Relaxed structures from a DFT study of these cases:
- a 2-atom Rh cluster on bare rutile TiO2(110)
- a single Rh adatom on bare rutile TiO2(110)
- a 3-atom Rh cluster on bare rutile TiO2(110)
- a 4-atom Rh cluster on bare rutile TiO2(110)
- a 5-atom Rh cluster on bare rutile TiO2(110)
- a 6-atom Rh cluster on bare rutile TiO2(110)

They can include metastable forms and reference structures, such as a clean host or a free molecule. Learned potentials proposed many of the starting structures, and made any amorphous part.

A slab (H12O78Rh6Ti36, net moment 2 μB), relaxed in r2SCAN+rVV10 with the first 54 atoms held:
132
Lattice="10.9719 0 0 3.3121 10.4601 0 0 0 28.6" pbc="T T F"
H 0.693 0.504 2
H 3.074 2.247 2
H 5.455 3.991 2
H 7.836 5.734 2
H 10.216 7.477 2
H 12.597 9.221 2
H 6.2 1.511 2.433
O 2.484 1.582 2.391
O 4.865 3.325 2.391
H 8.581 3.255 2.433
H 10.962 4.998 2.433
O 7.245 5.068 2.391
H 2.371 6.741 2.433
O 9.626 6.812 2.391
H 4.751 8.485 2.433
O 12.007 8.555 2.391
H 7.132 10.228 2.433
O 3.415 10.298 2.391
O 6.676 0.872 3.001
O 9.057 2.615 3.001
O 11.438 4.358 3.001
O 2.846 6.102 3.001
O 5.227 7.845 3.001
O 7.608 9.588 3.001
Ti 0 0 4.27
Ti 5.486 0 4.27
O 9.032 0.152 4.27
O 4.321 1.591 4.27
Ti 2.381 1.743 4.27
Ti 7.867 1.743 4.27
O 11.413 1.895 4.27
O 6.701 3.335 4.27
Ti 4.761 3.487 4.27
Ti 10.247 3.487 4.27
O 2.821 3.639 4.27
O 9.082 5.078 4.27
Ti 1.656 5.23 4.27
Ti 7.142 5.23 4.27
O 5.202 5.382 4.27
O 11.463 6.822 4.27
Ti 4.037 6.973 4.27
Ti 9.523 6.973 4.27
O 7.583 7.125 4.27
O 2.871 8.565 4.27
Ti 6.417 8.717 4.27
Ti 11.903 8.717 4.27
O 9.964 8.869 4.27
O 5.252 10.308 4.27
O 6.676 0.872 5.538
O 9.057 2.615 5.538
O 11.438 4.358 5.538
O 2.846 6.102 5.538
O 5.227 7.845 5.538
O 7.608 9.588 5.538
O 2.402 1.734 6.293
O 4.791 3.485 6.311
O 7.131 5.196 6.266
O 9.566 6.977 6.273
O 11.928 8.708 6.305
O 3.332 10.448 6.301
Ti 1.237 0.912 7.426
Ti 8.292 6.053 7.388
O 8.644 0.697 7.548
O 11.024 2.444 7.546
Ti 3.659 2.659 7.545
O 9.515 4.504 7.537
O 7.186 7.688 7.525
Ti 10.691 7.849 7.455
O 9.567 9.407 7.543
Ti 13.119 9.585 7.462
O 4.744 1.008 7.562
O 7.135 2.757 7.594
O 2.411 4.194 7.552
Ti 5.914 4.343 7.614
Ti 11.449 4.359 7.612
O 4.804 5.941 7.581
O 11.877 6.251 7.558
O 3.293 8.007 7.559
Ti 7.603 9.585 7.613
O 5.678 9.745 7.559
Ti 6.693 0.872 7.663
Ti 9.068 2.61 7.67
Ti 2.839 6.1 7.665
Ti 5.24 7.843 7.673
O 7.222 5.272 8.724
O 2.374 1.722 8.833
O 4.738 3.454 8.833
O 9.543 6.97 8.812
O 11.923 8.713 8.851
O 3.322 10.45 8.852
O 6.713 0.799 9.534
O 2.814 6.127 9.535
O 9.115 2.576 9.554
O 11.443 4.335 9.553
O 5.23 7.879 9.553
O 7.612 9.568 9.552
Ti 2.385 1.722 10.624
O 6.726 3.316 10.64
Ti 7.064 5.146 10.598
O 5.216 5.38 10.642
Ti 9.557 6.975 10.599
Ti 11.927 8.71 10.637
Ti 3.319 10.443 10.634
Ti 7.84 1.721 10.933
O 9.154 5.131 10.947
Ti 12.551 5.175 10.945
Ti 4.03 6.923 10.933
Ti 8.748 10.373 10.941
O 9.06 0.109 11.001
O 4.236 1.539 10.974
O 11.419 1.825 11.004
O 2.768 3.541 10.984
Ti 10.263 3.455 10.995
O 11.479 6.86 10.988
O 7.677 7.147 10.95
O 2.862 8.574 10.997
Ti 6.418 8.71 10.997
O 10.028 8.842 10.991
O 5.21 10.304 10.999
Ti 4.772 3.471 11.07
O 6.601 0.937 12.096
O 11.433 4.34 12.097
O 2.907 5.982 12.097
O 7.611 9.561 12.095
O 8.986 2.654 12.15
O 5.265 7.735 12.15
Rh 7.777 5.672 12.651
Rh 5.643 2.479 13.137
Rh 4.087 4.596 13.131
Rh 7.746 3.517 13.659
Rh 5.711 6.289 13.656
Rh 5.832 4.248 14.962

A slab (H12O78Rh6Ti36, net moment 6 μB), relaxed in r2SCAN+rVV10 with the first 54 atoms held:
132
Lattice="10.9719 0 0 3.3121 10.4601 0 0 0 28.6" pbc="T T F"
H 0.693 0.504 2
H 3.074 2.247 2
H 5.455 3.991 2
H 7.836 5.734 2
H 10.216 7.477 2
H 12.597 9.221 2
H 6.2 1.511 2.433
O 2.484 1.582 2.391
O 4.865 3.325 2.391
H 8.581 3.255 2.433
H 10.962 4.998 2.433
O 7.245 5.068 2.391
H 2.371 6.741 2.433
O 9.626 6.812 2.391
H 4.751 8.485 2.433
O 12.007 8.555 2.391
H 7.132 10.228 2.433
O 3.415 10.298 2.391
O 6.676 0.872 3.001
O 9.057 2.615 3.001
O 11.438 4.358 3.001
O 2.846 6.102 3.001
O 5.227 7.845 3.001
O 7.608 9.588 3.001
Ti 0 0 4.27
Ti 5.486 0 4.27
O 9.032 0.152 4.27
O 4.321 1.591 4.27
Ti 2.381 1.743 4.27
Ti 7.867 1.743 4.27
O 11.413 1.895 4.27
O 6.701 3.335 4.27
Ti 4.761 3.487 4.27
Ti 10.247 3.487 4.27
O 2.821 3.639 4.27
O 9.082 5.078 4.27
Ti 1.656 5.23 4.27
Ti 7.142 5.23 4.27
O 5.202 5.382 4.27
O 11.463 6.822 4.27
Ti 4.037 6.973 4.27
Ti 9.523 6.973 4.27
O 7.583 7.125 4.27
O 2.871 8.565 4.27
Ti 6.417 8.717 4.27
Ti 11.903 8.717 4.27
O 9.964 8.869 4.27
O 5.252 10.308 4.27
O 6.676 0.872 5.538
O 9.057 2.615 5.538
O 11.438 4.358 5.538
O 2.846 6.102 5.538
O 5.227 7.845 5.538
O 7.608 9.588 5.538
O 2.415 1.717 6.299
O 4.776 3.458 6.288
O 7.17 5.205 6.289
O 9.551 6.949 6.291
O 11.938 8.69 6.289
O 3.358 10.448 6.286
Ti 8.33 6.055 7.42
Ti 10.776 7.838 7.418
O 8.643 0.703 7.495
O 11.008 2.453 7.534
O 2.422 4.202 7.548
Ti 5.897 4.27 7.511
O 9.503 4.504 7.55
O 4.799 5.93 7.512
O 7.193 7.659 7.503
O 9.584 9.408 7.497
Ti 13.207 9.634 7.503
Ti 1.257 0.85 7.574
Ti 6.706 0.836 7.591
O 4.765 0.998 7.586
Ti 3.574 2.574 7.56
Ti 9.083 2.595 7.569
O 7.138 2.752 7.556
Ti 11.465 4.327 7.632
Ti 2.866 6.09 7.639
O 11.889 6.252 7.563
Ti 5.254 7.796 7.622
O 3.31 7.984 7.571
Ti 7.643 9.549 7.627
O 5.695 9.714 7.593
O 2.368 1.786 8.782
O 4.817 3.521 8.822
O 7.155 5.264 8.83
O 11.886 8.713 8.829
O 14.253 10.439 8.815
O 9.529 6.971 8.851
O 6.799 0.771 9.514
O 9.077 2.586 9.519
O 11.42 4.366 9.533
O 5.298 7.697 9.544
O 7.732 9.436 9.519
O 2.871 6.091 9.556
O 4.392 1.545 10.463
O 5.318 10.256 10.452
Ti 7.146 5.248 10.609
Ti 9.517 6.967 10.621
Ti 11.912 8.656 10.603
Ti 2.467 1.658 10.776
Ti 7.9 1.73 10.79
O 11.456 1.85 10.8
O 2.885 3.614 10.768
Ti 6.379 8.679 10.845
Ti 4.853 3.364 10.864
O 6.828 3.373 10.851
Ti 10.245 3.488 10.92
Ti 1.652 5.205 10.922
O 2.794 8.466 10.89
Ti 3.4 10.356 10.866
Ti 8.802 10.412 10.905
O 8.999 0.04 11.038
O 9.084 5.087 10.984
O 11.435 6.803 10.98
Ti 4.032 6.873 10.993
O 7.628 7.09 11.032
O 9.986 8.804 11.032
O 5.301 5.332 11.053
O 6.607 0.984 12.071
O 9.151 2.465 12.078
O 11.533 4.199 12.097
O 2.905 5.939 12.105
O 5.105 8.041 12.096
O 7.495 9.734 12.068
Rh 3.128 3.43 12.909
Rh 3.178 0.854 13
Rh 0.914 2.001 12.957
Rh 4.339 9.884 12.975
Rh 9.694 0.61 13.067
Rh 5.318 2.203 13.066

A slab (H12O78Rh6Ti36, net moment 4 μB), relaxed in r2SCAN+rVV10 with the first 54 atoms held:
132
Lattice="10.9719 0 0 3.3121 10.4601 0 0 0 28.6" pbc="T T F"
H 0.693 0.504 2
H 3.074 2.247 2
H 5.455 3.991 2
H 7.836 5.734 2
H 10.216 7.477 2
H 12.597 9.221 2
H 6.2 1.511 2.433
O 2.484 1.582 2.391
O 4.865 3.325 2.391
H 8.581 3.255 2.433
H 10.962 4.998 2.433
O 7.245 5.068 2.391
H 2.371 6.741 2.433
O 9.626 6.812 2.391
H 4.751 8.485 2.433
O 12.007 8.555 2.391
H 7.132 10.228 2.433
O 3.415 10.298 2.391
O 6.676 0.872 3.001
O 9.057 2.615 3.001
O 11.438 4.358 3.001
O 2.846 6.102 3.001
O 5.227 7.845 3.001
O 7.608 9.588 3.001
Ti 0 0 4.27
Ti 5.486 0 4.27
O 9.032 0.152 4.27
O 4.321 1.591 4.27
Ti 2.381 1.743 4.27
Ti 7.867 1.743 4.27
O 11.413 1.895 4.27
O 6.701 3.335 4.27
Ti 4.761 3.487 4.27
Ti 10.247 3.487 4.27
O 2.821 3.639 4.27
O 9.082 5.078 4.27
Ti 1.656 5.23 4.27
Ti 7.142 5.23 4.27
O 5.202 5.382 4.27
O 11.463 6.822 4.27
Ti 4.037 6.973 4.27
Ti 9.523 6.973 4.27
O 7.583 7.125 4.27
O 2.871 8.565 4.27
Ti 6.417 8.717 4.27
Ti 11.903 8.717 4.27
O 9.964 8.869 4.27
O 5.252 10.308 4.27
O 6.676 0.872 5.538
O 9.057 2.615 5.538
O 11.438 4.358 5.538
O 2.846 6.102 5.538
O 5.227 7.845 5.538
O 7.608 9.588 5.538
O 2.422 1.724 6.284
O 4.805 3.446 6.287
O 7.167 5.191 6.284
O 9.561 6.938 6.29
O 11.938 8.687 6.293
O 3.349 10.431 6.291
Ti 10.731 7.777 7.42
Ti 13.159 9.578 7.423
O 8.659 0.69 7.498
Ti 1.303 0.902 7.511
O 11.026 2.447 7.504
Ti 3.638 2.575 7.546
O 2.414 4.19 7.514
Ti 5.986 4.288 7.546
O 4.807 5.945 7.51
Ti 8.275 6.022 7.513
O 7.19 7.67 7.492
O 9.572 9.394 7.499
O 4.771 0.995 7.582
Ti 9.11 2.582 7.635
O 7.144 2.738 7.607
Ti 11.465 4.332 7.641
O 9.525 4.49 7.589
Ti 2.897 6.04 7.623
O 11.892 6.243 7.577
Ti 5.239 7.821 7.574
O 3.299 7.987 7.565
Ti 7.649 9.545 7.582
O 5.688 9.725 7.565
Ti 6.733 0.808 7.663
O 10.953 0.004 8.83
O 2.346 1.737 8.81
O 4.703 3.576 8.756
O 7.186 5.264 8.808
O 9.547 7 8.83
O 11.912 8.726 8.85
O 6.829 0.693 9.531
O 9.209 2.49 9.549
O 2.872 6.051 9.542
O 5.267 7.786 9.515
O 7.664 9.444 9.524
O 11.511 4.302 9.578
O 4.417 1.522 10.302
O 6.794 3.256 10.414
Ti 9.587 6.969 10.605
Ti 11.903 8.745 10.623
Ti 3.323 10.439 10.61
Ti 4.915 3.359 10.69
O 5.274 5.307 10.825
Ti 6.455 8.657 10.785
Ti 5.461 0.042 10.948
Ti 2.496 1.585 10.854
Ti 7.951 1.742 10.862
Ti 7.265 5.105 10.866
O 9.246 5.124 10.885
Ti 1.677 5.276 10.935
Ti 4.063 6.962 10.918
O 5.187 10.16 10.852
Ti 10.382 3.445 11.01
O 2.917 3.541 11.012
O 11.509 6.844 10.98
O 7.714 7.098 11.023
O 2.872 8.549 10.954
O 10.03 8.83 11.036
O 9.077 0.096 11.063
O 11.449 1.767 11.062
O 6.565 1.079 12.075
O 8.923 2.799 12.099
O 11.609 4.242 12.133
O 2.963 5.996 12.11
O 5.341 7.696 12.083
O 7.545 9.591 12.101
Rh 3.427 0.898 12.792
Rh 5.274 2.554 12.899
Rh 2.841 3.443 12.975
Rh 7.359 4.098 12.98
Rh 4.971 5.055 13.025
Rh 6.95 6.665 13.07

A slab (H12O78Rh6Ti36, net moment 4 μB), relaxed in r2SCAN+rVV10 with the first 54 atoms held:
132
Lattice="10.9719 0 0 3.3121 10.4601 0 0 0 28.6" pbc="T T F"
H 0.693 0.504 2
H 3.074 2.247 2
H 5.455 3.991 2
H 7.836 5.734 2
H 10.216 7.477 2
H 12.597 9.221 2
H 6.2 1.511 2.433
O 2.484 1.582 2.391
O 4.865 3.325 2.391
H 8.581 3.255 2.433
H 10.962 4.998 2.433
O 7.245 5.068 2.391
H 2.371 6.741 2.433
O 9.626 6.812 2.391
H 4.751 8.485 2.433
O 12.007 8.555 2.391
H 7.132 10.228 2.433
O 3.415 10.298 2.391
O 6.676 0.872 3.001
O 9.057 2.615 3.001
O 11.438 4.358 3.001
O 2.846 6.102 3.001
O 5.227 7.845 3.001
O 7.608 9.588 3.001
Ti 0 0 4.27
Ti 5.486 0 4.27
O 9.032 0.152 4.27
O 4.321 1.591 4.27
Ti 2.381 1.743 4.27
Ti 7.867 1.743 4.27
O 11.413 1.895 4.27
O 6.701 3.335 4.27
Ti 4.761 3.487 4.27
Ti 10.247 3.487 4.27
O 2.821 3.639 4.27
O 9.082 5.078 4.27
Ti 1.656 5.23 4.27
Ti 7.142 5.23 4.27
O 5.202 5.382 4.27
O 11.463 6.822 4.27
Ti 4.037 6.973 4.27
Ti 9.523 6.973 4.27
O 7.583 7.125 4.27
O 2.871 8.565 4.27
Ti 6.417 8.717 4.27
Ti 11.903 8.717 4.27
O 9.964 8.869 4.27
O 5.252 10.308 4.27
O 6.676 0.872 5.538
O 9.057 2.615 5.538
O 11.438 4.358 5.538
O 2.846 6.102 5.538
O 5.227 7.845 5.538
O 7.608 9.588 5.538
O 2.397 1.729 6.285
O 4.782 3.477 6.295
O 7.161 5.219 6.295
O 9.548 6.965 6.284
O 11.954 8.729 6.31
O 3.302 10.428 6.311
Ti 3.561 2.568 7.43
Ti 8.398 6.106 7.429
Ti 1.129 0.798 7.475
O 4.735 1.023 7.541
O 11.012 2.458 7.535
O 7.119 2.776 7.533
O 2.423 4.18 7.529
Ti 5.978 4.338 7.46
O 9.509 4.52 7.54
O 4.814 5.924 7.521
O 11.894 6.24 7.55
O 7.198 7.676 7.529
Ti 10.816 7.895 7.475
O 9.56 9.428 7.534
O 8.628 0.715 7.583
Ti 6.693 0.856 7.624
Ti 9.081 2.6 7.624
Ti 11.46 4.35 7.628
Ti 2.866 6.079 7.622
Ti 5.257 7.825 7.624
O 3.305 7.984 7.597
Ti 7.621 9.573 7.628
O 5.687 9.729 7.55
Ti 13.124 9.565 7.717
O 0.07 0.032 8.833
O 2.418 1.756 8.818
O 4.781 3.484 8.843
O 7.152 5.221 8.843
O 9.513 6.951 8.818
O 11.864 8.67 8.833
O 6.64 0.905 9.515
O 9.047 2.668 9.515
O 11.455 4.345 9.54
O 2.895 6.022 9.516
O 5.3 7.782 9.517
O 7.626 9.576 9.54
O 9.058 0.129 10.618
Ti 2.402 1.737 10.599
Ti 4.79 3.487 10.629
Ti 7.145 5.212 10.629
Ti 9.535 6.96 10.598
O 2.88 8.566 10.611
Ti 7.905 1.702 10.82
Ti 4.029 6.995 10.816
O 11.519 1.911 10.927
O 11.391 6.784 10.921
Ti 11.916 8.704 10.937
O 9.929 8.781 10.928
O 5.321 10.374 10.921
Ti 3.333 10.454 10.937
O 4.345 1.634 10.992
O 6.701 3.348 10.983
Ti 10.276 3.521 10.958
O 2.892 3.618 10.998
O 9.046 5.077 10.991
Ti 1.661 5.174 10.96
O 5.238 5.347 10.99
O 7.593 7.061 10.998
Ti 6.48 8.703 10.96
Ti 8.768 10.451 10.958
O 6.803 0.738 12.063
O 9.158 2.462 12.064
O 11.453 4.348 12.079
O 2.778 6.234 12.064
O 5.133 7.959 12.064
O 7.624 9.579 12.079
Rh 9.991 0.882 13.158
Rh 12.917 7.814 13.155
Rh 3.877 9.23 13.155
Rh 11.37 9.927 13.157
Rh 12.174 8.892 15.203
Rh 14.046 10.262 15.203

A slab (H12O78Rh6Ti36, net moment 4 μB), relaxed in PBEsol with the first 54 atoms held:
132
Lattice="10.9719 0 0 3.3121 10.4601 0 0 0 28.6" pbc="T T F"
H 0.693 0.504 2
H 3.074 2.247 2
H 5.455 3.991 2
H 7.836 5.734 2
H 10.216 7.477 2
H 12.597 9.221 2
H 6.2 1.511 2.433
O 2.484 1.582 2.391
O 4.865 3.325 2.391
H 8.581 3.255 2.433
H 10.962 4.998 2.433
O 7.245 5.068 2.391
H 2.371 6.741 2.433
O 9.626 6.812 2.391
H 4.751 8.485 2.433
O 12.007 8.555 2.391
H 7.132 10.228 2.433
O 3.415 10.298 2.391
O 6.676 0.872 3.001
O 9.057 2.615 3.001
O 11.438 4.358 3.001
O 2.846 6.102 3.001
O 5.227 7.845 3.001
O 7.608 9.588 3.001
Ti 0 0 4.27
Ti 5.486 0 4.27
O 9.032 0.152 4.27
O 4.321 1.591 4.27
Ti 2.381 1.743 4.27
Ti 7.867 1.743 4.27
O 11.413 1.895 4.27
O 6.701 3.335 4.27
Ti 4.761 3.487 4.27
Ti 10.247 3.487 4.27
O 2.821 3.639 4.27
O 9.082 5.078 4.27
Ti 1.656 5.23 4.27
Ti 7.142 5.23 4.27
O 5.202 5.382 4.27
O 11.463 6.822 4.27
Ti 4.037 6.973 4.27
Ti 9.523 6.973 4.27
O 7.583 7.125 4.27
O 2.871 8.565 4.27
Ti 6.417 8.717 4.27
Ti 11.903 8.717 4.27
O 9.964 8.869 4.27
O 5.252 10.308 4.27
O 6.676 0.872 5.538
O 9.057 2.615 5.538
O 11.438 4.358 5.538
O 2.846 6.102 5.538
O 5.227 7.845 5.538
O 7.608 9.588 5.538
O 2.428 1.717 6.294
O 4.776 3.457 6.293
O 7.171 5.203 6.295
O 9.55 6.947 6.295
O 11.942 8.697 6.293
O 3.35 10.445 6.288
Ti 8.344 6.043 7.428
Ti 10.784 7.831 7.413
O 8.639 0.701 7.509
Ti 1.277 0.842 7.523
O 11.006 2.455 7.514
O 2.428 4.205 7.547
Ti 5.909 4.269 7.506
O 4.803 5.93 7.51
O 7.194 7.658 7.502
O 9.587 9.412 7.51
Ti 13.21 9.627 7.516
Ti 6.712 0.839 7.617
O 4.759 0.995 7.59
Ti 3.6 2.572 7.572
Ti 9.095 2.59 7.574
O 7.141 2.752 7.561
Ti 11.478 4.317 7.644
O 9.503 4.502 7.555
Ti 2.867 6.088 7.641
O 11.892 6.252 7.559
Ti 5.263 7.788 7.62
O 3.316 7.989 7.577
Ti 7.659 9.536 7.649
O 5.695 9.719 7.595
O 2.329 1.813 8.764
O 4.822 3.516 8.822
O 7.16 5.251 8.841
O 9.529 6.968 8.849
O 11.89 8.702 8.825
O 14.252 10.458 8.821
O 6.784 0.794 9.537
O 9.104 2.578 9.529
O 11.423 4.366 9.531
O 2.883 6.091 9.55
O 5.319 7.685 9.543
O 7.727 9.42 9.531
O 4.382 1.513 10.348
O 5.336 10.251 10.445
Ti 7.149 5.232 10.619
Ti 9.519 6.988 10.619
Ti 11.914 8.636 10.599
Ti 2.53 1.623 10.698
Ti 7.959 1.711 10.827
O 11.483 1.873 10.802
O 2.908 3.631 10.775
Ti 6.435 8.663 10.831
Ti 3.436 10.322 10.813
Ti 4.888 3.34 10.864
O 6.843 3.361 10.911
Ti 10.239 3.523 10.926
Ti 1.668 5.208 10.946
O 2.823 8.472 10.866
Ti 5.52 0.031 10.959
O 9.022 0.018 10.995
O 9.088 5.089 11
O 11.434 6.795 10.98
Ti 4.047 6.869 10.972
O 7.629 7.071 11.047
O 9.998 8.8 11.009
O 5.302 5.309 11.061
O 6.786 0.859 12.133
O 9.172 2.456 12.09
O 11.554 4.183 12.086
O 2.904 5.975 12.088
O 5.104 8.043 12.103
O 7.544 9.652 12.085
Rh 1.002 1.832 12.769
Rh 3.118 3.226 12.793
Rh 9.898 0.586 12.866
Rh 5.324 1.968 12.903
Rh 3.255 0.7 13.055
Rh 4.487 9.756 13.073

A slab (H12O78Rh6Ti36, net moment 4 μB), relaxed in rev-vdW-DF2 with the first 54 atoms held:
132
Lattice="10.9719 0 0 3.3121 10.4601 0 0 0 28.6" pbc="T T F"
H 0.693 0.504 2
H 3.074 2.247 2
H 5.455 3.991 2
H 7.836 5.734 2
H 10.216 7.477 2
H 12.597 9.221 2
H 6.2 1.511 2.433
O 2.484 1.582 2.391
O 4.865 3.325 2.391
H 8.581 3.255 2.433
H 10.962 4.998 2.433
O 7.245 5.068 2.391
H 2.371 6.741 2.433
O 9.626 6.812 2.391
H 4.751 8.485 2.433
O 12.007 8.555 2.391
H 7.132 10.228 2.433
O 3.415 10.298 2.391
O 6.676 0.872 3.001
O 9.057 2.615 3.001
O 11.438 4.358 3.001
O 2.846 6.102 3.001
O 5.227 7.845 3.001
O 7.608 9.588 3.001
Ti 0 0 4.27
Ti 5.486 0 4.27
O 9.032 0.152 4.27
O 4.321 1.591 4.27
Ti 2.381 1.743 4.27
Ti 7.867 1.743 4.27
O 11.413 1.895 4.27
O 6.701 3.335 4.27
Ti 4.761 3.487 4.27
Ti 10.247 3.487 4.27
O 2.821 3.639 4.27
O 9.082 5.078 4.27
Ti 1.656 5.23 4.27
Ti 7.142 5.23 4.27
O 5.202 5.382 4.27
O 11.463 6.822 4.27
Ti 4.037 6.973 4.27
Ti 9.523 6.973 4.27
O 7.583 7.125 4.27
O 2.871 8.565 4.27
Ti 6.417 8.717 4.27
Ti 11.903 8.717 4.27
O 9.964 8.869 4.27
O 5.252 10.308 4.27
O 6.676 0.872 5.538
O 9.057 2.615 5.538
O 11.438 4.358 5.538
O 2.846 6.102 5.538
O 5.227 7.845 5.538
O 7.608 9.588 5.538
O 2.414 1.718 6.319
O 4.778 3.458 6.307
O 7.168 5.202 6.308
O 9.548 6.942 6.305
O 11.944 8.695 6.3
O 3.362 10.444 6.309
Ti 8.329 6.056 7.447
Ti 10.778 7.843 7.426
O 8.641 0.7 7.523
O 11.011 2.452 7.547
Ti 5.897 4.275 7.536
O 4.8 5.93 7.539
O 7.192 7.66 7.525
O 9.583 9.405 7.521
Ti 13.208 9.642 7.538
Ti 6.699 0.841 7.608
Ti 1.252 0.856 7.604
O 4.757 0.997 7.603
Ti 3.569 2.576 7.575
Ti 9.085 2.599 7.575
O 7.143 2.756 7.574
O 2.429 4.204 7.578
O 9.507 4.503 7.575
O 11.89 6.244 7.58
Ti 5.253 7.797 7.636
O 3.316 7.987 7.602
O 5.693 9.716 7.627
Ti 11.467 4.331 7.676
Ti 2.862 6.093 7.689
Ti 7.643 9.549 7.671
O 2.367 1.795 8.829
O 11.902 8.666 8.842
O 10.938 0.002 8.862
O 4.82 3.518 8.865
O 7.154 5.266 8.87
O 9.527 6.965 8.888
O 6.765 0.786 9.529
O 9.099 2.595 9.549
O 11.432 4.357 9.58
O 2.871 6.092 9.61
O 5.305 7.69 9.589
O 7.726 9.433 9.565
O 4.405 1.528 10.498
O 5.301 10.249 10.537
Ti 11.923 8.631 10.627
Ti 7.136 5.248 10.659
Ti 9.517 6.965 10.665
Ti 2.492 1.621 10.816
Ti 7.924 1.662 10.79
O 8.972 0.016 10.902
O 11.488 1.878 10.875
Ti 4.907 3.33 10.888
O 6.856 3.367 10.899
O 2.912 3.619 10.869
Ti 6.365 8.657 10.88
Ti 3.333 10.391 10.935
Ti 10.207 3.491 10.961
Ti 1.649 5.19 11.003
O 11.423 6.774 11.042
O 2.801 8.479 10.974
Ti 8.805 10.397 10.984
O 9.083 5.079 11.055
O 5.298 5.322 11.118
Ti 4.025 6.878 11.067
O 7.628 7.089 11.099
O 9.994 8.801 11.069
O 6.678 0.947 12.118
O 9.18 2.394 12.13
O 7.508 9.712 12.147
O 11.529 4.173 12.178
O 2.899 5.956 12.182
O 5.094 8.072 12.173
Rh 3.279 3.393 12.945
Rh 1.066 2.157 12.959
Rh 3.27 0.82 13.108
Rh 4.389 9.953 13.096
Rh 9.982 0.796 13.18
Rh 5.423 2.117 13.153

A slab (H12O78Rh6Ti36, net moment 2 μB), relaxed in PBEsol with the first 54 atoms held:
132
Lattice="10.9719 0 0 3.3121 10.4601 0 0 0 28.6" pbc="T T F"
H 0.693 0.504 2
H 3.074 2.247 2
H 5.455 3.991 2
H 7.836 5.734 2
H 10.216 7.477 2
H 12.597 9.221 2
H 6.2 1.511 2.433
O 2.484 1.582 2.391
O 4.865 3.325 2.391
H 8.581 3.255 2.433
H 10.962 4.998 2.433
O 7.245 5.068 2.391
H 2.371 6.741 2.433
O 9.626 6.812 2.391
H 4.751 8.485 2.433
O 12.007 8.555 2.391
H 7.132 10.228 2.433
O 3.415 10.298 2.391
O 6.676 0.872 3.001
O 9.057 2.615 3.001
O 11.438 4.358 3.001
O 2.846 6.102 3.001
O 5.227 7.845 3.001
O 7.608 9.588 3.001
Ti 0 0 4.27
Ti 5.486 0 4.27
O 9.032 0.152 4.27
O 4.321 1.591 4.27
Ti 2.381 1.743 4.27
Ti 7.867 1.743 4.27
O 11.413 1.895 4.27
O 6.701 3.335 4.27
Ti 4.761 3.487 4.27
Ti 10.247 3.487 4.27
O 2.821 3.639 4.27
O 9.082 5.078 4.27
Ti 1.656 5.23 4.27
Ti 7.142 5.23 4.27
O 5.202 5.382 4.27
O 11.463 6.822 4.27
Ti 4.037 6.973 4.27
Ti 9.523 6.973 4.27
O 7.583 7.125 4.27
O 2.871 8.565 4.27
Ti 6.417 8.717 4.27
Ti 11.903 8.717 4.27
O 9.964 8.869 4.27
O 5.252 10.308 4.27
O 6.676 0.872 5.538
O 9.057 2.615 5.538
O 11.438 4.358 5.538
O 2.846 6.102 5.538
O 5.227 7.845 5.538
O 7.608 9.588 5.538
O 2.401 1.73 6.287
O 4.784 3.478 6.3
O 7.161 5.219 6.3
O 9.547 6.963 6.286
O 11.961 8.729 6.31
O 3.302 10.422 6.311
Ti 3.578 2.549 7.431
Ti 8.414 6.086 7.43
Ti 1.146 0.778 7.466
O 4.738 1.022 7.542
O 11.014 2.459 7.534
O 7.121 2.773 7.534
O 2.424 4.181 7.531
Ti 5.995 4.319 7.461
O 9.51 4.517 7.542
O 4.813 5.925 7.522
O 11.895 6.238 7.549
O 7.197 7.676 7.53
Ti 10.833 7.875 7.466
O 9.559 9.428 7.533
O 5.69 9.728 7.55
O 8.629 0.715 7.58
Ti 6.705 0.839 7.628
Ti 9.094 2.584 7.628
Ti 11.473 4.335 7.63
Ti 2.879 6.064 7.627
Ti 5.268 7.809 7.627
O 3.306 7.984 7.597
Ti 7.632 9.557 7.629
Ti 13.14 9.545 7.714
O 0.075 0.036 8.825
O 2.42 1.757 8.818
O 4.783 3.485 8.847
O 7.152 5.22 8.847
O 9.513 6.952 8.818
O 11.862 8.667 8.825
O 6.646 0.905 9.519
O 9.046 2.663 9.519
O 11.458 4.341 9.541
O 2.9 6.022 9.522
O 5.299 7.777 9.522
O 7.63 9.573 9.541
O 9.062 0.125 10.593
Ti 2.408 1.739 10.596
Ti 4.793 3.489 10.631
Ti 7.144 5.21 10.631
Ti 9.532 6.957 10.596
O 2.88 8.568 10.584
Ti 7.91 1.699 10.829
Ti 4.029 7 10.826
O 11.525 1.911 10.924
O 11.389 6.781 10.913
Ti 11.914 8.701 10.912
O 9.929 8.777 10.924
O 5.326 10.376 10.913
Ti 3.338 10.456 10.912
O 4.352 1.635 10.996
O 6.705 3.344 10.994
Ti 10.279 3.523 10.956
O 2.897 3.621 11.005
O 9.044 5.072 10.996
Ti 1.663 5.174 10.957
O 5.237 5.349 11.003
O 7.591 7.058 11.005
Ti 6.484 8.704 10.957
Ti 8.769 10.451 10.955
O 6.812 0.717 12.077
O 9.177 2.449 12.077
O 11.455 4.349 12.073
O 2.761 6.247 12.078
O 5.128 7.98 12.077
O 7.625 9.579 12.073
Rh 9.974 0.864 13.125
Rh 12.937 7.832 13.122
Rh 3.857 9.218 13.123
Rh 11.395 9.939 13.125
Rh 12.189 8.901 15.16
Rh 14.036 10.253 15.16
